Relaxed structures: Cu2CoI4

In Cu2CoI4, every Co atom was replaced by Mn or Zn. Each began in the structure of Cu2CoI4, and the atoms and the lattice relaxed within its symmetry.

Cu2MnI4 (Fmm2), spin-polarized, relaxed in PBEsol (GPAW):
{"group": "Fmm2", "cell": {"a": 8.472, "b": 8.479, "c": 11.885}, "sites": [["Cu", "8b", 0.25, 0.25, 0.25], ["I", "8c", 0, 0.2382, 0.3751], ["I", "8d", 0.2387, 0, 0.6249], ["Mn", "4a", 0, 0, 0.9997]]}

Cu2ZnI4 (started in Fmm2), relaxed in PBEsol (GPAW) (doubtful: it relaxed to a cell whose proportions differ from the given one's by over 8%):
{"group": "I-42m", "cell": {"a": 5.985, "c": 11.748}, "sites": [["Cu", "4d", 0, 0.5, 0.25], ["I", "8i", 0.2424, 0.2424, 0.6234], ["Zn", "2a", 0, 0, 0]]}

Cu2MnI4 (Fmm2), held on the lattice of Cu2CoI4, spin-polarized, relaxed in r2SCAN (VASP):
{"group": "Fmm2", "cell": {"a": 8.556, "b": 8.559, "c": 11.786}, "sites": [["Cu", "8b", 0.25, 0.25, 0.2502], ["I", "8c", 0, 0.2367, 0.3747], ["I", "8d", 0.2372, 0, 0.6253], ["Mn", "4a", 0, 0, 0.9996]]}

Cu2MnI4 (Fmm2), held on the lattice of Cu2CoI4, spin-polarized, relaxed in PBEsol (GPAW):
{"group": "Fmm2", "cell": {"a": 8.401, "b": 8.412, "c": 11.578}, "sites": [["Cu", "8b", 0.25, 0.25, 0.25], ["I", "8c", 0, 0.2332, 0.3776], ["I", "8d", 0.2338, 0, 0.6226], ["Mn", "4a", 0, 0, 0.9996]]}
